Relaxed structures: Pm-3m SrMg(100) on Pnma NiSi(111)

9 cells of SrMg(100) on 4 of NiSi(111), with [010] along [1-10]; the film is strained by +0.3% and −3.7% in the plane and +2.1% along its normal. The learned potential PET-MAD placed the film on the substrate, for up to three pairs of terminations. DFT then relaxed up to 6 Å on each side of the interface, with the rest of the substrate held and the rest of the film rigid, and the same atoms of each slab alone.

The strained slab of Pm-3m SrMg(100) alone (27 Mg and 27 Sr atoms), relaxed in r2SCAN+rVV10:
54
Lattice="12.1952 0 0 -3.6339 12.4527 0 0 0 25.6" pbc="T T F"
Mg 6.061 1.145 7.053
Sr 3.241 9.612 7.244
Mg 0.085 11.737 7.806
Mg 9.061 1.234 7.861
Mg 1.328 6.269 7.997
Mg -2.689 9.88 7.994
Sr 0.462 0.801 8.354
Mg -1.911 6.644 8.4
Mg 4.369 6.518 8.8
Sr 3.546 3.132 9.024
Mg 6.364 11.055 9.023
Sr 7.489 4.159 9.244
Mg -0.55 4.082 9.367
Sr -0.154 8.976 10.041
Sr 3.082 12.273 10.021
Sr 7.418 8.045 10.105
Mg 3.821 8.761 10.709
Mg -0.363 12.411 10.802
Mg -3.187 11.071 11.246
Sr 9.922 1.762 11.3
Sr 1.686 5.862 11.382
Mg 9.966 5.861 11.531
Mg 1.333 2.104 11.809
Mg 5.333 5.785 11.762
Mg 5.302 2.303 11.988
Mg 5.814 10.557 12.087
Mg 1.733 10.343 12.419
Sr -0.573 4.099 14.279
Sr 3.492 4.099 14.279
Sr 7.557 4.099 14.279
Sr -0.429 8.25 14.279
Sr 3.636 8.25 14.279
Sr 7.701 8.25 14.279
Sr -0.285 12.4 14.279
Sr 3.78 12.4 14.279
Sr 7.845 12.4 14.279
Mg 1.383 2.018 16.405
Mg 5.449 2.018 16.405
Mg 9.514 2.018 16.405
Mg 1.527 6.169 16.405
Mg 5.592 6.169 16.405
Mg 9.657 6.169 16.405
Mg -2.394 10.32 16.405
Mg 1.671 10.32 16.405
Mg 5.736 10.32 16.405
Sr -0.578 4.095 18.52
Sr 3.487 4.095 18.52
Sr 7.552 4.095 18.52
Sr -0.435 8.246 18.52
Sr 3.63 8.246 18.52
Sr 7.696 8.246 18.52
Sr -0.291 12.397 18.52
Sr 3.774 12.397 18.52
Sr 7.839 12.397 18.52

The interface (27 Mg, 80 Ni, 80 Si and 27 Sr atoms), relaxed in r2SCAN+rVV10:
214
Lattice="12.1952 0 0 -3.6339 12.4527 0 0 0 38.4" pbc="T T F"
Ni 2.74 0.942 7.614
Ni 8.837 0.942 7.614
Ni 0.923 7.168 7.614
Ni 7.02 7.168 7.614
Si 4.907 1.406 7.904
Si 11.004 1.406 7.904
Si 3.09 7.633 7.904
Si 9.187 7.633 7.904
Si 0.888 5.046 8.09
Si 6.986 5.046 8.09
Si -0.929 11.272 8.09
Si 5.169 11.272 8.09
Si 3.219 4.424 8.233
Si 9.316 4.424 8.233
Ni -1.302 6.068 8.223
Ni 4.796 6.068 8.223
Si 1.402 10.65 8.233
Si 7.499 10.65 8.233
Ni -3.119 12.294 8.223
Ni 2.979 12.294 8.223
Ni -0.696 3.553 8.486
Ni 5.401 3.553 8.486
Ni -2.513 9.779 8.486
Ni 3.584 9.779 8.486
Si 1.106 2.139 8.56
Si 7.204 2.139 8.56
Si -0.711 8.365 8.56
Si 5.387 8.365 8.56
Ni 3.313 2.45 9.422
Ni 9.411 2.45 9.422
Ni 1.496 8.677 9.422
Ni 7.594 8.677 9.422
Ni 2.422 6.186 9.632
Ni 8.52 6.186 9.632
Ni 0.605 12.412 9.632
Ni 6.703 12.412 9.632
Si 0.356 0.308 10.383
Si 6.454 0.308 10.383
Si -1.461 6.534 10.383
Si 4.637 6.534 10.383
Ni 0.259 5 10.529
Ni 6.357 5 10.529
Ni -1.558 11.226 10.529
Ni 4.54 11.226 10.529
Si 4.959 3.247 10.741
Si 11.057 3.247 10.741
Si 2.502 4.207 10.745
Si 8.6 4.207 10.745
Si 3.142 9.473 10.741
Si 9.24 9.473 10.741
Si 0.685 10.433 10.745
Si 6.783 10.433 10.745
Ni 1.093 2.459 10.913
Ni 7.19 2.459 10.913
Ni -0.724 8.685 10.913
Ni 5.373 8.685 10.913
Si 2.802 0.918 11.103
Si 8.9 0.918 11.103
Si 0.985 7.145 11.103
Si 7.083 7.145 11.103
Ni 5.034 1.245 11.856
Ni 11.132 1.245 11.856
Ni 3.217 7.471 11.856
Ni 9.315 7.471 11.856
Ni 4.192 4.991 12.12
Ni 10.29 4.991 12.12
Ni 2.376 11.217 12.12
Ni 8.473 11.217 12.12
Si 0.335 5.287 12.827
Si 6.432 5.287 12.827
Si -1.482 11.514 12.827
Si 4.616 11.514 12.827
Ni 2.044 3.76 13.038
Ni 8.141 3.76 13.038
Ni 0.227 9.986 13.038
Ni 6.324 9.986 13.038
Si 0.635 1.997 13.181
Si 6.733 1.997 13.181
Si 4.292 3 13.241
Si 10.39 3 13.241
Si -1.182 8.223 13.181
Si 4.916 8.223 13.181
Si 2.475 9.226 13.241
Si 8.573 9.226 13.241
Ni 2.883 1.237 13.384
Ni 8.981 1.237 13.384
Ni 1.067 7.463 13.384
Ni 7.164 7.463 13.384
Si 2.776 5.936 13.595
Si 8.873 5.936 13.595
Si 0.959 12.162 13.595
Si 7.056 12.162 13.595
Ni 0.742 0.021 14.328
Ni 6.844 0.022 14.301
Ni -1.08 6.244 14.323
Ni 5.014 6.235 14.292
Ni 4.208 9.976 14.548
Ni 6.016 3.749 14.552
Ni -0.112 3.77 14.579
Ni -1.923 9.996 14.581
Si 2.113 4.044 15.347
Si 6.437 10.314 15.325
Si 8.231 4.082 15.354
Si 0.283 10.289 15.361
Ni 3.824 2.499 15.483
Ni 9.943 2.557 15.52
Ni 1.999 8.738 15.458
Ni 8.104 8.763 15.471
Si 2.434 0.727 15.74
Si 8.525 0.811 15.695
Si -0.009 1.777 15.74
Si 6.076 1.766 15.73
Si 0.593 7 15.721
Si 6.689 6.987 15.704
Si -1.843 8.004 15.731
Si 4.246 7.973 15.703
Ni 10.781 0.03 15.892
Ni 2.863 6.218 15.898
Ni 8.943 6.259 15.883
Ni 1.058 12.439 15.92
Si 4.594 4.689 15.974
Si 2.767 10.916 15.952
Si 10.688 4.755 16.089
Si 8.904 10.987 16.099
Ni 5.013 11.261 16.771
Ni 0.735 5.027 16.863
Ni 6.832 5.003 16.873
Ni -1.069 11.196 16.95
Ni 5.902 8.734 17.017
Ni 1.656 2.495 17.103
Ni 7.737 2.524 17.07
Ni -0.187 8.735 17.095
Si 3.888 2.95 17.719
Si 2.062 9.178 17.683
Si 8.165 9.186 17.684
Si 9.994 2.962 17.79
Ni 5.611 1.417 17.999
Ni 11.693 1.403 18.046
Ni 3.803 7.64 18.011
Ni 9.893 7.628 18.012
Ni 4.562 5.128 18.12
Ni 2.675 11.371 18.103
Si 7.827 0.531 18.226
Si 1.801 0.492 18.28
Ni 10.696 5.127 18.343
Si 2.365 5.908 18.268
Si 8.408 5.992 18.275
Si 6.071 6.8 18.327
Si 6.604 12.153 18.298
Si -0.054 6.833 18.363
Ni 8.833 11.304 18.355
Si 0.545 12.187 18.442
Si 4.372 9.87 18.474
Si 0.159 3.552 18.578
Si 6.225 3.55 18.693
Si -1.653 9.703 18.791
Ni 8.401 3.904 19.031
Ni 6.566 10.063 18.994
Ni 0.552 10.084 19.067
Ni 2.382 3.847 19.158
Mg 1.965 8.056 20.007
Mg 9.398 1.696 20.06
Mg 4.098 1.953 20.133
Mg 8.29 8.291 20.07
Mg 0.854 1.757 20.409
Mg 4.198 5.501 20.536
Mg 5.122 8.466 20.512
Mg 0.76 5.288 20.636
Mg 9.454 5.4 20.731
Sr 3.024 11.501 21.112
Sr -0.934 11.562 21.386
Sr 7.269 11.366 21.596
Sr -0.962 7.935 21.887
Sr 6.857 3.329 22.01
Sr 10.913 3.066 22.735
Sr 2.718 3.361 22.831
Sr 6.974 7.283 22.895
Sr 2.93 7.446 23.085
Mg 8.52 0.759 24.045
Mg 0.865 0.676 24.122
Mg 4.908 0.895 24.081
Mg 5.052 9.94 24.237
Mg 9.215 9.742 24.31
Mg 0.923 9.986 24.291
Mg 9.228 5.442 24.424
Mg 0.453 5.494 24.39
Mg 5.007 5.182 24.634
Sr 2.822 3.313 26.677
Sr 6.887 3.313 26.677
Sr 10.952 3.313 26.677
Sr -1.1 7.464 26.677
Sr 2.965 7.464 26.677
Sr 7.03 7.464 26.677
Sr -0.956 11.615 26.677
Sr 3.109 11.615 26.677
Sr 7.174 11.615 26.677
Mg 0.713 1.233 28.804
Mg 4.778 1.233 28.804
Mg 8.843 1.233 28.804
Mg 0.857 5.384 28.804
Mg 4.922 5.384 28.804
Mg 8.987 5.384 28.804
Mg 1 9.535 28.804
Mg 5.065 9.535 28.804
Mg 9.131 9.535 28.804
Sr 2.816 3.31 30.919
Sr 6.881 3.31 30.919
Sr 10.946 3.31 30.919
Sr -1.105 7.461 30.919
Sr 2.96 7.461 30.919
Sr 7.025 7.461 30.919
Sr -0.961 11.612 30.919
Sr 3.104 11.612 30.919
Sr 7.169 11.612 30.919

The interface (27 Mg, 80 Ni, 80 Si and 27 Sr atoms), relaxed in r2SCAN+rVV10:
214
Lattice="12.1952 0 0 -3.6339 12.4527 0 0 0 38.4" pbc="T T F"
Ni 1.601 3.507 7.612
Ni 7.699 3.507 7.612
Ni -0.216 9.733 7.612
Ni 5.882 9.733 7.612
Ni 2.669 1.095 8.008
Ni 8.767 1.095 8.008
Ni 0.852 7.321 8.008
Ni 6.949 7.321 8.008
Si 4.823 1.474 8.372
Si 10.921 1.474 8.372
Si 3.006 7.7 8.372
Si 9.104 7.7 8.372
Si 3.239 4.412 8.726
Si 9.337 4.412 8.726
Si 0.762 5.252 8.672
Si 6.86 5.252 8.672
Ni -1.395 6.112 8.74
Ni 4.702 6.112 8.74
Si 1.422 10.638 8.726
Si 7.52 10.638 8.726
Si -1.055 11.479 8.672
Si 5.043 11.479 8.672
Ni -3.212 12.338 8.74
Ni 2.885 12.338 8.74
Ni -0.702 3.598 9.028
Ni 5.396 3.598 9.028
Ni -2.519 9.825 9.028
Ni 3.579 9.825 9.028
Si 1.026 2.068 9.164
Si 7.123 2.068 9.164
Si -0.791 8.295 9.164
Si 5.306 8.295 9.164
Ni 3.312 2.448 9.964
Ni 9.41 2.448 9.964
Ni 1.495 8.675 9.964
Ni 7.593 8.675 9.964
Ni 2.393 6.184 10.093
Ni 8.491 6.184 10.093
Ni 0.576 12.41 10.093
Ni 6.674 12.41 10.093
Si 0.337 0.284 10.93
Si 6.435 0.284 10.93
Si -1.48 6.51 10.93
Si 4.617 6.51 10.93
Ni 0.26 5.004 11.068
Ni 6.358 5.004 11.068
Ni -1.557 11.231 11.068
Ni 4.541 11.231 11.068
Si 4.96 3.248 11.265
Si 11.057 3.248 11.265
Si 2.504 4.221 11.258
Si 8.602 4.221 11.258
Si 3.143 9.474 11.265
Si 9.241 9.474 11.265
Si 0.687 10.447 11.258
Si 6.785 10.447 11.258
Ni 1.095 2.46 11.438
Ni 7.192 2.46 11.438
Ni -0.722 8.687 11.438
Ni 5.375 8.687 11.438
Si 2.808 0.916 11.628
Si 8.906 0.916 11.628
Si 0.991 7.143 11.628
Si 7.089 7.143 11.628
Ni 5.029 1.247 12.383
Ni 11.126 1.247 12.383
Ni 3.212 7.473 12.383
Ni 9.309 7.473 12.383
Ni 4.19 4.987 12.652
Ni 10.288 4.987 12.652
Ni 2.373 11.213 12.652
Ni 8.471 11.213 12.652
Si 0.335 5.287 13.357
Si 6.432 5.287 13.357
Si -1.482 11.514 13.357
Si 4.616 11.514 13.357
Ni 2.044 3.76 13.568
Ni 8.141 3.76 13.568
Ni 0.227 9.986 13.568
Ni 6.324 9.986 13.568
Si 0.635 1.997 13.711
Si 6.733 1.997 13.711
Si -1.182 8.223 13.711
Si 4.916 8.223 13.711
Si 4.292 3 13.771
Si 10.39 3 13.771
Si 2.475 9.226 13.771
Si 8.573 9.226 13.771
Ni 2.883 1.237 13.914
Ni 8.981 1.237 13.914
Ni 1.067 7.463 13.914
Ni 7.164 7.463 13.914
Si 8.866 5.931 14.141
Si 7.033 12.133 14.129
Si 0.945 12.152 14.134
Si 2.775 5.939 14.159
Ni 6.822 0.011 14.831
Ni -1.071 6.238 14.845
Ni -2.913 12.447 14.832
Ni 5.022 6.239 14.877
Ni -0.088 3.776 15.081
Ni 5.983 3.761 15.095
Ni -1.933 10.006 15.105
Ni 4.196 9.977 15.111
Si 8.247 4.047 15.82
Si 2.123 4.106 15.873
Si 6.435 10.219 15.929
Si 0.293 10.302 15.902
Ni 3.812 2.531 15.979
Ni 9.934 2.497 15.985
Ni 2.022 8.78 16.029
Si 8.521 0.715 16.222
Si 2.419 0.753 16.21
Si -0.004 1.758 16.169
Si 6.72 6.997 16.248
Si -1.778 7.998 16.187
Ni 8.175 8.732 16.215
Si 6.085 1.781 16.266
Si 0.62 7.003 16.266
Si 4.262 7.994 16.314
Ni 4.681 0.028 16.402
Ni 8.979 6.188 16.413
Ni 7.141 12.433 16.375
Ni 2.854 6.238 16.456
Si 10.69 4.671 16.561
Si 2.813 10.973 16.59
Si 4.56 4.67 16.66
Si 8.887 10.935 16.658
Ni 6.814 4.953 17.27
Ni 0.733 5.022 17.437
Ni 7.818 2.506 17.549
Ni 5.086 11.237 17.453
Ni -1.037 11.281 17.473
Ni 1.667 2.569 17.551
Ni 5.951 8.683 17.707
Ni -0.13 8.768 17.651
Si 3.986 2.694 18.231
Si 9.982 2.782 18.23
Ni 9.778 7.646 18.308
Si 2.068 9.223 18.284
Ni 11.749 1.369 18.351
Ni 5.776 1.348 18.591
Ni 3.812 7.528 18.619
Si 8.073 9.2 18.593
Si 1.76 0.706 18.726
Ni 10.59 5.134 18.733
Si 6.022 6.527 18.742
Si 0.717 12.065 18.736
Si 8.412 5.844 18.792
Si -0.115 6.782 18.804
Ni 2.904 11.334 18.801
Si 6.828 12.052 18.752
Si 7.986 0.645 18.864
Si 2.446 5.732 18.864
Ni -3.237 11.371 18.866
Ni 4.616 4.816 18.951
Si -0.034 3.504 19.091
Si 4.368 9.685 19.129
Si 6.821 3.701 19.215
Si -1.683 9.626 19.192
Mg 2.292 3.236 20.179
Mg 1.636 7.885 20.46
Mg 6.024 8.316 20.54
Mg 9.395 3.802 20.553
Mg 10.027 7.259 20.734
Mg -1.187 11.733 20.703
Mg 5.075 2.735 20.79
Mg 5.274 11.537 20.832
Mg 1.893 11.992 21.081
Sr 11.715 1.292 21.459
Sr 0.037 5.253 21.854
Sr 8.343 9.99 21.891
Sr 7.269 5.518 21.957
Sr 3.761 5.698 22.006
Sr 7.671 1.619 22.562
Sr 3.704 9.49 22.675
Sr -0.208 9.546 22.832
Sr 3.254 1.389 23.054
Mg 9.917 3.769 24.11
Mg 9.679 7.251 24.054
Mg 6.16 7.797 24.226
Mg 6.076 11.658 24.205
Mg 5.508 3.546 24.42
Mg 1.642 7.25 24.417
Mg 2.007 11.883 24.448
Mg -2.506 11.751 24.479
Mg 1.488 3.725 24.557
Sr 3.533 1.419 26.622
Sr 7.598 1.419 26.622
Sr 11.663 1.419 26.622
Sr -0.389 5.57 26.622
Sr 3.676 5.57 26.622
Sr 7.742 5.57 26.622
Sr -0.245 9.721 26.622
Sr 3.82 9.721 26.622
Sr 7.885 9.721 26.622
Mg 1.568 3.489 28.749
Mg 5.633 3.489 28.749
Mg 9.698 3.489 28.749
Mg 1.711 7.64 28.749
Mg 5.777 7.64 28.749
Mg 9.842 7.64 28.749
Mg -2.21 11.791 28.749
Mg 1.855 11.791 28.749
Mg 5.92 11.791 28.749
Sr 3.527 1.416 30.863
Sr 7.592 1.416 30.863
Sr 11.658 1.416 30.863
Sr -0.394 5.566 30.863
Sr 3.671 5.566 30.863
Sr 7.736 5.566 30.863
Sr -0.25 9.717 30.863
Sr 3.815 9.717 30.863
Sr 7.88 9.717 30.863
